Relaxed structures from a DFT study of these cases:
- a 2-atom Al cluster on bare β-Si3N4(0001)
- a single Al adatom on bare β-Si3N4(0001)
- a 3-atom Al cluster on bare β-Si3N4(0001)
- a 4-atom Al cluster on bare β-Si3N4(0001)
- a 5-atom Al cluster on bare β-Si3N4(0001)
- a 6-atom Al cluster on bare β-Si3N4(0001)

They can include metastable forms and reference structures, such as a clean host or a free molecule. Learned potentials proposed many of the starting structures, and made any amorphous part.

A slab (Al3H18N60Si45, net moment 1 μB), relaxed in rev-vdW-DF2 with the first 60 atoms held:
126
Lattice="13.1581 0 0 -6.5791 11.3953 0 0 0 25.8" pbc="T T F"
H 10.907 0.976 2
H 6.859 1.36 2
H 1.971 1.461 2
H 4.328 4.775 2
H 0.28 5.159 2
H 8.55 5.26 2
H -2.251 8.573 2
H 6.859 8.957 2
H 1.971 9.058 2
H 4.547 1.866 2.36
H -0.658 2.726 2.36
H 9.269 3.005 2.36
H -2.032 5.664 2.36
H 5.922 6.525 2.36
H 2.69 6.803 2.36
H 4.547 9.463 2.36
H -0.657 10.323 2.36
H -3.889 10.601 2.36
N 8.772 0 3.197
Si 10.487 0.212 3.197
Si 7.731 1.379 3.197
Si 1.52 2.207 3.197
N -0.204 2.392 3.197
N 4.609 2.426 3.197
N 8.752 2.779 3.197
N 2.193 3.798 3.197
Si 3.908 4.011 3.197
Si 1.152 5.177 3.197
Si 8.099 6.006 3.197
N -1.97 6.225 3.197
N 6.376 6.19 3.197
N 2.173 6.577 3.197
N -4.386 7.597 3.197
Si -2.672 7.809 3.197
Si 7.731 8.975 3.197
Si 1.52 9.804 3.197
N -0.204 9.989 3.197
N 4.609 10.023 3.197
N -4.406 10.375 3.197
N 4.386 0 4.649
N 10.985 1.02 4.649
N 1.97 1.372 4.649
N 6.782 1.406 4.649
Si 5.059 1.591 4.649
Si -1.152 2.42 4.649
Si 9.251 3.586 4.649
N -2.193 3.798 4.649
N 4.406 4.818 4.649
N 0.203 5.205 4.649
N 8.549 5.171 4.649
Si -1.52 5.39 4.649
Si 5.427 6.218 4.649
Si 2.672 7.384 4.649
N 4.386 7.597 4.649
N -2.173 8.617 4.649
N 1.97 8.969 4.649
N 6.782 9.003 4.649
Si 5.059 9.188 4.649
Si -1.152 10.017 4.649
Si -3.908 11.183 4.649
Si 10.488 0.198 6.087
Si 7.728 1.407 6.128
Si 1.494 2.212 6.084
N -0.232 2.357 6.123
N 4.623 2.413 6.114
N 8.74 2.819 6.118
N 2.184 3.812 6.136
Si 3.917 3.993 6.113
Si 1.161 5.215 6.092
Si 8.088 6.011 6.075
N -1.925 6.217 6.127
N 6.361 6.177 6.119
N 2.166 6.63 6.135
N -4.38 7.603 6.133
Si -2.647 7.787 6.086
Si 7.743 9.002 6.084
Si 1.49 9.802 6.091
N -0.239 9.944 6.128
N 4.657 10.018 6.124
N -4.431 10.423 6.128
N 2.184 11.39 6.129
N 8.588 5.228 7.547
N 10.883 1.045 7.56
N 6.801 1.349 7.583
N 2.035 1.448 7.565
Si 5.079 1.571 7.594
N -2.188 3.8 7.595
N 4.365 4.808 7.574
N 0.236 5.167 7.581
Si 5.38 6.204 7.572
N 4.393 7.609 7.641
N -2.261 8.629 7.57
N 6.814 8.9 7.573
N 2.011 9.044 7.585
N -2.202 11.387 7.612
Si -1.171 2.401 7.654
Si 9.251 3.564 7.658
Si -1.503 5.375 7.655
Si 2.658 7.42 7.669
Si 5.076 9.213 7.661
Si -1.162 10.005 7.66
Si -3.918 11.213 7.652
Si 10.403 0.002 8.825
Si 1.34 2.385 8.811
Si 1.38 5.25 8.846
Si -2.692 7.594 8.844
Si -5.216 9.077 8.832
Si 1.331 10.001 8.843
Si 8.009 6.102 8.857
N 4.642 2.427 9.034
Si 7.72 1.547 9.125
N -0.251 2.377 9.07
N 8.711 2.88 9.072
Si 3.983 4.014 9.122
N -1.995 6.162 9.084
N 6.355 6.164 9.068
N 2.233 6.605 9.096
N -0.267 9.954 9.091
N 4.656 10.027 9.073
N -4.378 10.426 9.088
N 8.755 0.03 9.318
N 2.192 3.798 9.306
N 8.763 7.598 9.32
Al 5.789 2.2 10.468
Al 5.365 5.589 10.549
Al 5.092 3.919 12.396

A slab (Al4H18N60Si45, net moment 2 μB), relaxed in r2SCAN+rVV10 with the first 60 atoms held:
127
Lattice="13.1581 0 0 -6.5791 11.3953 0 0 0 25.8" pbc="T T F"
H 10.907 0.976 2
H 6.859 1.36 2
H 1.971 1.461 2
H 4.328 4.775 2
H 0.28 5.159 2
H 8.55 5.26 2
H -2.251 8.573 2
H 6.859 8.957 2
H 1.971 9.058 2
H 4.547 1.866 2.36
H -0.658 2.726 2.36
H 9.269 3.005 2.36
H -2.032 5.664 2.36
H 5.922 6.525 2.36
H 2.69 6.803 2.36
H 4.547 9.463 2.36
H -0.657 10.323 2.36
H -3.889 10.601 2.36
N 8.772 0 3.197
Si 10.487 0.212 3.197
Si 7.731 1.379 3.197
Si 1.52 2.207 3.197
N -0.204 2.392 3.197
N 4.609 2.426 3.197
N 8.752 2.779 3.197
N 2.193 3.798 3.197
Si 3.908 4.011 3.197
Si 1.152 5.177 3.197
Si 8.099 6.006 3.197
N -1.97 6.225 3.197
N 6.376 6.19 3.197
N 2.173 6.577 3.197
N -4.386 7.597 3.197
Si -2.672 7.809 3.197
Si 7.731 8.975 3.197
Si 1.52 9.804 3.197
N -0.204 9.989 3.197
N 4.609 10.023 3.197
N -4.406 10.375 3.197
N 4.386 0 4.649
N 10.985 1.02 4.649
N 1.97 1.372 4.649
N 6.782 1.406 4.649
Si 5.059 1.591 4.649
Si -1.152 2.42 4.649
Si 9.251 3.586 4.649
N -2.193 3.798 4.649
N 4.406 4.818 4.649
N 0.203 5.205 4.649
N 8.549 5.171 4.649
Si -1.52 5.39 4.649
Si 5.427 6.218 4.649
Si 2.672 7.384 4.649
N 4.386 7.597 4.649
N -2.173 8.617 4.649
N 1.97 8.969 4.649
N 6.782 9.003 4.649
Si 5.059 9.188 4.649
Si -1.152 10.017 4.649
Si -3.908 11.183 4.649
N 8.774 0.006 6.112
Si 10.498 0.165 6.09
Si 7.752 1.393 6.079
Si 1.517 2.219 6.062
N -0.212 2.387 6.085
N 4.657 2.426 6.116
N 8.759 2.826 6.127
N 2.199 3.796 6.114
Si 3.925 3.995 6.075
Si 1.17 5.204 6.088
Si 8.067 6.017 6.068
N 6.343 6.145 6.117
N -1.975 6.203 6.106
N 2.174 6.605 6.114
N 8.757 7.605 6.114
Si -2.676 7.806 6.1
Si 7.731 9.008 6.082
Si 1.505 9.803 6.107
N -0.219 9.994 6.102
N 4.643 9.999 6.112
N -4.424 10.424 6.115
N 10.934 1.015 7.521
Si -1.168 2.338 7.511
N 0.218 5.135 7.505
N 8.625 5.252 7.545
N -2.236 8.645 7.522
N 6.801 8.942 7.549
N 4.384 0.03 7.595
N 1.951 1.422 7.552
N 6.837 1.372 7.569
Si 5.098 1.605 7.645
Si 9.212 3.623 7.638
N 4.29 4.848 7.551
Si -1.483 5.436 7.587
Si 5.405 6.206 7.645
Si 2.671 7.419 7.604
N 4.383 7.596 7.627
N 1.988 9.017 7.554
Si -1.176 10.026 7.57
Si -3.91 11.203 7.636
Si 5.055 9.204 7.666
N -2.17 3.786 7.817
Si 8.012 1.421 8.804
Si 1.344 2.378 8.794
Si 3.823 3.771 8.77
Si 7.925 6.219 8.768
Si -5.218 9.066 8.801
Si 10.569 0.142 9.035
N -0.284 2.395 9.002
N 4.626 2.411 9.04
N 6.347 6.141 9.03
N -1.89 6.314 8.991
N 2.053 6.62 9.014
N -0.23 9.955 9.005
N 4.642 10.04 9.038
N -4.405 10.433 9.044
N 8.824 2.814 9.066
Si 1.057 5.223 9.053
Si -2.593 7.881 9.075
Si 1.504 9.774 9.081
N 2.167 3.789 9.25
N -4.388 7.623 9.243
N 8.789 0.004 9.265
Al -1.788 3.281 9.893
Al 1.267 7.669 10.314
Al -0.858 5.744 10.464
Al -1.147 9.276 10.486

A slab (Al4H18N60Si45, net moment 2 μB), relaxed in r2SCAN+rVV10 with the first 60 atoms held:
127
Lattice="13.1581 0 0 -6.5791 11.3953 0 0 0 25.8" pbc="T T F"
H 10.907 0.976 2
H 6.859 1.36 2
H 1.971 1.461 2
H 4.328 4.775 2
H 0.28 5.159 2
H 8.55 5.26 2
H -2.251 8.573 2
H 6.859 8.957 2
H 1.971 9.058 2
H 4.547 1.866 2.36
H -0.658 2.726 2.36
H 9.269 3.005 2.36
H -2.032 5.664 2.36
H 5.922 6.525 2.36
H 2.69 6.803 2.36
H 4.547 9.463 2.36
H -0.657 10.323 2.36
H -3.889 10.601 2.36
N 8.772 0 3.197
Si 10.487 0.212 3.197
Si 7.731 1.379 3.197
Si 1.52 2.207 3.197
N -0.204 2.392 3.197
N 4.609 2.426 3.197
N 8.752 2.779 3.197
N 2.193 3.798 3.197
Si 3.908 4.011 3.197
Si 1.152 5.177 3.197
Si 8.099 6.006 3.197
N -1.97 6.225 3.197
N 6.376 6.19 3.197
N 2.173 6.577 3.197
N -4.386 7.597 3.197
Si -2.672 7.809 3.197
Si 7.731 8.975 3.197
Si 1.52 9.804 3.197
N -0.204 9.989 3.197
N 4.609 10.023 3.197
N -4.406 10.375 3.197
N 4.386 0 4.649
N 10.985 1.02 4.649
N 1.97 1.372 4.649
N 6.782 1.406 4.649
Si 5.059 1.591 4.649
Si -1.152 2.42 4.649
Si 9.251 3.586 4.649
N -2.193 3.798 4.649
N 4.406 4.818 4.649
N 0.203 5.205 4.649
N 8.549 5.171 4.649
Si -1.52 5.39 4.649
Si 5.427 6.218 4.649
Si 2.672 7.384 4.649
N 4.386 7.597 4.649
N -2.173 8.617 4.649
N 1.97 8.969 4.649
N 6.782 9.003 4.649
Si 5.059 9.188 4.649
Si -1.152 10.017 4.649
Si -3.908 11.183 4.649
N 8.786 -0.001 6.119
Si 10.509 0.184 6.075
Si 7.752 1.396 6.069
Si 1.484 2.204 6.073
N -0.239 2.359 6.117
N 4.657 2.423 6.112
N 8.735 2.823 6.114
N 2.188 3.788 6.116
Si 3.912 3.987 6.07
Si 1.158 5.192 6.096
Si 8.075 6.015 6.07
N -1.952 6.213 6.111
N 6.347 6.153 6.114
N 2.172 6.599 6.11
N -4.392 7.608 6.118
Si -2.66 7.794 6.098
Si 7.744 9.008 6.075
Si 1.503 9.803 6.097
N -0.218 9.984 6.102
N 4.652 10.007 6.118
N -4.417 10.42 6.115
N 6.819 1.306 7.539
N 2.013 1.432 7.546
N 4.299 4.838 7.545
N 0.229 5.157 7.538
N 8.624 5.255 7.542
N -2.213 8.617 7.538
N 4.386 0.012 7.591
N 10.907 1.026 7.551
Si 5.094 1.592 7.631
Si -1.174 2.405 7.641
Si 9.235 3.616 7.636
N 10.957 3.797 7.612
Si -1.504 5.37 7.585
Si 5.412 6.19 7.636
Si 2.678 7.405 7.582
N 4.389 7.59 7.607
N 6.816 8.941 7.554
N 1.976 9.009 7.552
Si 5.082 9.176 7.642
Si -1.179 10.019 7.563
Si -3.909 11.21 7.633
Si 7.973 1.452 8.771
Si 1.34 2.359 8.795
Si 3.845 3.755 8.768
Si 7.923 6.194 8.768
Si -5.189 9.05 8.796
Si 3.852 11.371 8.796
N -0.245 2.387 9.045
N 4.667 2.403 9.035
N 8.74 2.834 9.036
N 6.341 6.163 9.033
N -1.899 6.254 9.029
N 2.129 6.606 9.025
N -0.237 9.986 9.018
N 4.613 9.979 9.046
N -4.368 10.41 9.044
Si 1.108 5.195 9.06
Si -2.598 7.835 9.069
Si 1.472 9.775 9.054
N 2.199 3.778 9.25
N 8.771 0.009 9.257
N -4.382 7.601 9.251
Al -0.698 6.039 10.408
Al 1.733 7.743 10.399
Al -1.159 9.275 10.447
Al -0.125 7.894 12.281

A slab (Al4H18N60Si45, net moment 2 μB), relaxed in r2SCAN+rVV10 with the first 60 atoms held:
127
Lattice="13.1581 0 0 -6.5791 11.3953 0 0 0 25.8" pbc="T T F"
H 10.907 0.976 2
H 6.859 1.36 2
H 1.971 1.461 2
H 4.328 4.775 2
H 0.28 5.159 2
H 8.55 5.26 2
H -2.251 8.573 2
H 6.859 8.957 2
H 1.971 9.058 2
H 4.547 1.866 2.36
H -0.658 2.726 2.36
H 9.269 3.005 2.36
H -2.032 5.664 2.36
H 5.922 6.525 2.36
H 2.69 6.803 2.36
H 4.547 9.463 2.36
H -0.657 10.323 2.36
H -3.889 10.601 2.36
N 8.772 0 3.197
Si 10.487 0.212 3.197
Si 7.731 1.379 3.197
Si 1.52 2.207 3.197
N -0.204 2.392 3.197
N 4.609 2.426 3.197
N 8.752 2.779 3.197
N 2.193 3.798 3.197
Si 3.908 4.011 3.197
Si 1.152 5.177 3.197
Si 8.099 6.006 3.197
N -1.97 6.225 3.197
N 6.376 6.19 3.197
N 2.173 6.577 3.197
N -4.386 7.597 3.197
Si -2.672 7.809 3.197
Si 7.731 8.975 3.197
Si 1.52 9.804 3.197
N -0.204 9.989 3.197
N 4.609 10.023 3.197
N -4.406 10.375 3.197
N 4.386 0 4.649
N 10.985 1.02 4.649
N 1.97 1.372 4.649
N 6.782 1.406 4.649
Si 5.059 1.591 4.649
Si -1.152 2.42 4.649
Si 9.251 3.586 4.649
N -2.193 3.798 4.649
N 4.406 4.818 4.649
N 0.203 5.205 4.649
N 8.549 5.171 4.649
Si -1.52 5.39 4.649
Si 5.427 6.218 4.649
Si 2.672 7.384 4.649
N 4.386 7.597 4.649
N -2.173 8.617 4.649
N 1.97 8.969 4.649
N 6.782 9.003 4.649
Si 5.059 9.188 4.649
Si -1.152 10.017 4.649
Si -3.908 11.183 4.649
N 8.771 0.006 6.113
Si 10.497 0.16 6.086
Si 7.75 1.391 6.08
Si 1.522 2.218 6.065
N -0.205 2.388 6.075
N 4.666 2.427 6.121
N 8.754 2.822 6.119
N 2.201 3.795 6.111
Si 3.925 3.995 6.077
Si 1.17 5.202 6.09
Si 8.06 6.02 6.066
N 6.337 6.144 6.12
N -1.977 6.206 6.098
N 2.172 6.605 6.116
N 8.757 7.604 6.115
Si -2.675 7.809 6.103
Si 7.733 9.011 6.082
Si 1.504 9.8 6.109
N -0.22 10.001 6.105
N 4.642 9.995 6.113
N -4.419 10.426 6.118
N 10.938 1.011 7.511
Si -1.159 2.336 7.496
N 0.213 5.132 7.502
N 8.605 5.241 7.544
N -2.231 8.641 7.528
N 6.803 8.933 7.547
N 4.396 0.036 7.603
N 1.942 1.427 7.562
N 6.864 1.424 7.598
Si 9.23 3.637 7.593
N 4.277 4.846 7.557
Si -1.485 5.434 7.571
Si 2.659 7.413 7.616
N 4.375 7.589 7.641
N 1.997 9.019 7.551
Si -1.172 10.024 7.582
Si -3.906 11.212 7.643
Si 5.105 1.615 7.661
Si 5.396 6.199 7.652
Si 5.058 9.194 7.667
N -2.173 3.784 7.755
Si 8.062 1.426 8.808
Si 1.291 2.372 8.803
Si 3.791 3.763 8.769
Si 7.921 6.226 8.768
Si -5.216 9.068 8.799
Si 10.595 0.134 9.024
N -0.337 2.385 9.006
N 4.624 2.424 9.048
N 6.345 6.134 9.034
N -1.921 6.284 8.977
N 2.016 6.622 9.029
N -0.215 9.948 9.008
N 4.67 10.038 9.042
N -4.404 10.434 9.043
N 8.963 2.795 9.066
Si 1.03 5.216 9.067
Si -2.583 7.869 9.084
Si 1.52 9.768 9.085
N 2.137 3.778 9.248
N -4.389 7.624 9.243
N 8.814 0.003 9.258
Al 11.048 3.151 9.808
Al 1.254 7.684 10.34
Al -0.967 5.56 10.435
Al -1.081 9.203 10.498

A slab (Al4H18N60Si45), relaxed in r2SCAN+rVV10 with the first 60 atoms held:
127
Lattice="13.1581 0 0 -6.5791 11.3953 0 0 0 25.8" pbc="T T F"
H 10.907 0.976 2
H 6.859 1.36 2
H 1.971 1.461 2
H 4.328 4.775 2
H 0.28 5.159 2
H 8.55 5.26 2
H -2.251 8.573 2
H 6.859 8.957 2
H 1.971 9.058 2
H 4.547 1.866 2.36
H -0.658 2.726 2.36
H 9.269 3.005 2.36
H -2.032 5.664 2.36
H 5.922 6.525 2.36
H 2.69 6.803 2.36
H 4.547 9.463 2.36
H -0.657 10.323 2.36
H -3.889 10.601 2.36
N 8.772 0 3.197
Si 10.487 0.212 3.197
Si 7.731 1.379 3.197
Si 1.52 2.207 3.197
N -0.204 2.392 3.197
N 4.609 2.426 3.197
N 8.752 2.779 3.197
N 2.193 3.798 3.197
Si 3.908 4.011 3.197
Si 1.152 5.177 3.197
Si 8.099 6.006 3.197
N -1.97 6.225 3.197
N 6.376 6.19 3.197
N 2.173 6.577 3.197
N -4.386 7.597 3.197
Si -2.672 7.809 3.197
Si 7.731 8.975 3.197
Si 1.52 9.804 3.197
N -0.204 9.989 3.197
N 4.609 10.023 3.197
N -4.406 10.375 3.197
N 4.386 0 4.649
N 10.985 1.02 4.649
N 1.97 1.372 4.649
N 6.782 1.406 4.649
Si 5.059 1.591 4.649
Si -1.152 2.42 4.649
Si 9.251 3.586 4.649
N -2.193 3.798 4.649
N 4.406 4.818 4.649
N 0.203 5.205 4.649
N 8.549 5.171 4.649
Si -1.52 5.39 4.649
Si 5.427 6.218 4.649
Si 2.672 7.384 4.649
N 4.386 7.597 4.649
N -2.173 8.617 4.649
N 1.97 8.969 4.649
N 6.782 9.003 4.649
Si 5.059 9.188 4.649
Si -1.152 10.017 4.649
Si -3.908 11.183 4.649
N 8.787 0.011 6.114
Si 10.518 0.189 6.081
Si 7.764 1.405 6.064
Si 1.47 2.225 6.084
N -0.241 2.375 6.109
N 4.647 2.408 6.117
N 8.729 2.835 6.118
N 2.2 3.797 6.111
Si 3.908 3.992 6.079
Si 1.156 5.195 6.107
Si 8.075 6.002 6.075
N 6.345 6.147 6.123
N -1.953 6.212 6.108
N 2.189 6.592 6.118
N 8.766 7.595 6.114
Si -2.658 7.782 6.097
Si 7.735 8.968 6.069
Si 1.523 9.809 6.099
N -0.215 10.005 6.097
N 4.661 10.004 6.122
N -4.406 10.376 6.075
N 10.915 1.042 7.54
N 6.819 1.331 7.546
N 1.981 1.412 7.51
N 0.215 5.135 7.528
N 8.638 5.268 7.548
N -2.215 8.618 7.527
N 2.03 9.023 7.528
Si -3.975 11.226 7.497
Si 5.117 1.583 7.582
Si 9.248 3.626 7.645
N 10.961 3.804 7.624
N 4.378 4.741 7.6
Si -1.498 5.379 7.597
Si 2.671 7.402 7.614
N 4.401 7.566 7.631
N 6.849 8.994 7.573
Si -1.133 9.964 7.566
Si -1.146 2.419 7.656
Si 5.427 6.17 7.668
Si 5.084 9.169 7.655
N -2.214 11.389 7.736
Si 8.013 1.444 8.768
Si 3.769 3.701 8.798
Si 7.957 6.225 8.773
Si -5.146 9.08 8.805
Si 3.898 11.393 8.801
Si 1.392 2.151 9.019
N -0.228 2.33 9.04
N 8.718 2.854 9.037
N 6.378 6.175 9.046
N -1.875 6.269 9.033
N 2.035 6.623 9.024
N -0.176 9.953 8.972
N 4.66 10.003 9.047
N -4.323 10.486 9.008
N 4.507 2.232 9.057
Si 1.063 5.174 9.078
Si -2.535 7.844 9.099
Si 1.544 9.748 9.068
N 8.811 0.017 9.246
N 2.163 3.76 9.241
N -4.354 7.644 9.254
Al 3.786 0.352 9.795
Al 1.275 7.729 10.313
Al -1.316 9.545 10.408
Al -0.824 5.86 10.545

A slab (Al4H18N60Si45), relaxed in r2SCAN+rVV10 with the first 60 atoms held:
127
Lattice="13.1581 0 0 -6.5791 11.3953 0 0 0 25.8" pbc="T T F"
H 10.907 0.976 2
H 6.859 1.36 2
H 1.971 1.461 2
H 4.328 4.775 2
H 0.28 5.159 2
H 8.55 5.26 2
H -2.251 8.573 2
H 6.859 8.957 2
H 1.971 9.058 2
H 4.547 1.866 2.36
H -0.658 2.726 2.36
H 9.269 3.005 2.36
H -2.032 5.664 2.36
H 5.922 6.525 2.36
H 2.69 6.803 2.36
H 4.547 9.463 2.36
H -0.657 10.323 2.36
H -3.889 10.601 2.36
N 8.772 0 3.197
Si 10.487 0.212 3.197
Si 7.731 1.379 3.197
Si 1.52 2.207 3.197
N -0.204 2.392 3.197
N 4.609 2.426 3.197
N 8.752 2.779 3.197
N 2.193 3.798 3.197
Si 3.908 4.011 3.197
Si 1.152 5.177 3.197
Si 8.099 6.006 3.197
N -1.97 6.225 3.197
N 6.376 6.19 3.197
N 2.173 6.577 3.197
N -4.386 7.597 3.197
Si -2.672 7.809 3.197
Si 7.731 8.975 3.197
Si 1.52 9.804 3.197
N -0.204 9.989 3.197
N 4.609 10.023 3.197
N -4.406 10.375 3.197
N 4.386 0 4.649
N 10.985 1.02 4.649
N 1.97 1.372 4.649
N 6.782 1.406 4.649
Si 5.059 1.591 4.649
Si -1.152 2.42 4.649
Si 9.251 3.586 4.649
N -2.193 3.798 4.649
N 4.406 4.818 4.649
N 0.203 5.205 4.649
N 8.549 5.171 4.649
Si -1.52 5.39 4.649
Si 5.427 6.218 4.649
Si 2.672 7.384 4.649
N 4.386 7.597 4.649
N -2.173 8.617 4.649
N 1.97 8.969 4.649
N 6.782 9.003 4.649
Si 5.059 9.188 4.649
Si -1.152 10.017 4.649
Si -3.908 11.183 4.649
N 8.782 0.003 6.116
Si 10.505 0.186 6.072
Si 7.746 1.393 6.071
Si 1.487 2.202 6.077
N -0.235 2.362 6.116
N 4.651 2.416 6.115
N 8.727 2.821 6.111
N 2.181 3.791 6.125
Si 3.91 3.984 6.069
Si 1.155 5.198 6.106
Si 8.074 6.014 6.068
N 6.351 6.149 6.109
N -1.957 6.217 6.101
N 2.175 6.594 6.1
N 8.765 7.606 6.114
Si -2.666 7.798 6.096
Si 7.748 9.009 6.072
Si 1.502 9.803 6.098
N -0.224 9.969 6.12
N 4.657 10.017 6.112
N -4.414 10.425 6.12
N 10.921 1.021 7.549
N 6.816 1.296 7.549
N 4.298 4.843 7.532
N 8.609 5.249 7.541
Si 2.712 7.412 7.549
N -2.232 8.603 7.55
N 6.815 8.941 7.541
N 2.027 9.012 7.526
N 2.005 1.437 7.56
Si 5.088 1.589 7.642
Si -1.175 2.407 7.631
Si 9.227 3.612 7.629
N 10.951 3.789 7.582
N 0.22 5.206 7.569
Si -1.524 5.363 7.56
Si 5.413 6.187 7.626
N 4.415 7.596 7.58
Si 5.09 9.182 7.627
Si -1.173 9.995 7.606
N -2.182 11.393 7.631
Si -3.908 11.209 7.651
Si 7.989 1.437 8.766
Si 1.341 2.399 8.794
Si 3.837 3.782 8.77
Si 7.897 6.18 8.767
Si -5.215 9.056 8.797
Si 3.865 11.368 8.793
N -0.249 2.436 9.041
N 4.644 2.421 9.03
N 8.749 2.825 9.032
N 6.318 6.137 9.037
N -2.013 6.186 9.002
N 2.207 6.617 8.985
N -0.179 9.834 9.033
N 4.642 9.985 9.04
N -4.395 10.41 9.049
Si 1.143 5.283 9.072
Si -2.665 7.806 9.062
Si 1.55 9.723 9.062
N 2.189 3.824 9.261
N 8.729 7.597 9.26
N 2.206 11.392 9.251
Al -0.802 8.64 10.288
Al -0.951 5.782 10.422
Al 1.898 7.725 10.417
Al 0.531 6.53 12.225

A slab (Al4H18N60Si45), relaxed in PBEsol with the first 60 atoms held:
127
Lattice="13.1581 0 0 -6.5791 11.3953 0 0 0 25.8" pbc="T T F"
H 10.907 0.976 2
H 6.859 1.36 2
H 1.971 1.461 2
H 4.328 4.775 2
H 0.28 5.159 2
H 8.55 5.26 2
H -2.251 8.573 2
H 6.859 8.957 2
H 1.971 9.058 2
H 4.547 1.866 2.36
H -0.658 2.726 2.36
H 9.269 3.005 2.36
H -2.032 5.664 2.36
H 5.922 6.525 2.36
H 2.69 6.803 2.36
H 4.547 9.463 2.36
H -0.657 10.323 2.36
H -3.889 10.601 2.36
N 8.772 0 3.197
Si 10.487 0.212 3.197
Si 7.731 1.379 3.197
Si 1.52 2.207 3.197
N -0.204 2.392 3.197
N 4.609 2.426 3.197
N 8.752 2.779 3.197
N 2.193 3.798 3.197
Si 3.908 4.011 3.197
Si 1.152 5.177 3.197
Si 8.099 6.006 3.197
N -1.97 6.225 3.197
N 6.376 6.19 3.197
N 2.173 6.577 3.197
N -4.386 7.597 3.197
Si -2.672 7.809 3.197
Si 7.731 8.975 3.197
Si 1.52 9.804 3.197
N -0.204 9.989 3.197
N 4.609 10.023 3.197
N -4.406 10.375 3.197
N 4.386 0 4.649
N 10.985 1.02 4.649
N 1.97 1.372 4.649
N 6.782 1.406 4.649
Si 5.059 1.591 4.649
Si -1.152 2.42 4.649
Si 9.251 3.586 4.649
N -2.193 3.798 4.649
N 4.406 4.818 4.649
N 0.203 5.205 4.649
N 8.549 5.171 4.649
Si -1.52 5.39 4.649
Si 5.427 6.218 4.649
Si 2.672 7.384 4.649
N 4.386 7.597 4.649
N -2.173 8.617 4.649
N 1.97 8.969 4.649
N 6.782 9.003 4.649
Si 5.059 9.188 4.649
Si -1.152 10.017 4.649
Si -3.908 11.183 4.649
N 8.777 0.012 6.125
Si 10.513 0.177 6.112
Si 7.748 1.389 6.077
Si 1.525 2.209 6.076
N -0.195 2.398 6.078
N 4.652 2.419 6.126
N 8.741 2.823 6.122
N 2.198 3.794 6.136
Si 3.923 3.998 6.083
Si 1.163 5.199 6.103
Si 8.063 6.02 6.072
N -1.983 6.222 6.089
N 6.338 6.152 6.126
N 2.179 6.596 6.123
N 8.752 7.611 6.138
Si -2.68 7.819 6.108
Si 7.721 9.014 6.097
Si 1.514 9.805 6.101
N -0.219 9.982 6.122
N 4.647 10 6.122
N -4.41 10.42 6.129
N 10.966 1.031 7.53
Si -1.147 2.381 7.52
N 0.209 5.184 7.531
N 8.602 5.238 7.549
Si -1.51 5.424 7.547
N 2.04 9.014 7.52
N 4.417 0.002 7.644
N 1.98 1.418 7.572
N 6.838 1.404 7.58
Si 9.244 3.632 7.596
N 4.286 4.862 7.556
Si 2.668 7.396 7.621
N -2.217 8.598 7.574
N 6.785 8.929 7.566
Si -1.143 9.988 7.627
Si 5.087 1.605 7.663
N -2.179 3.797 7.667
Si 5.407 6.213 7.661
N 4.378 7.598 7.675
Si 5.029 9.228 7.7
Si -3.893 11.188 7.664
Si 8.035 1.409 8.779
Si 1.336 2.4 8.8
Si 3.811 3.777 8.775
Si 7.908 6.205 8.778
Si -5.224 9.054 8.815
N -0.288 2.481 9.014
N -1.98 6.172 9.024
N -0.135 9.843 9.047
Si 1.645 9.8 9.041
Si 10.649 0.237 9.133
N 4.625 2.416 9.065
N 8.912 2.798 9.072
Si 1.005 5.22 9.119
N 6.328 6.125 9.072
N 2.021 6.624 9.077
Si -2.62 7.78 9.098
N 4.648 10.077 9.08
N -4.378 10.405 9.076
N 8.817 0.027 9.264
N 2.167 3.813 9.283
N 8.754 7.601 9.295
Al 10.745 2.588 9.988
Al -1.22 4.903 10.22
Al 1.572 7.842 10.374
Al -0.839 8.762 10.371
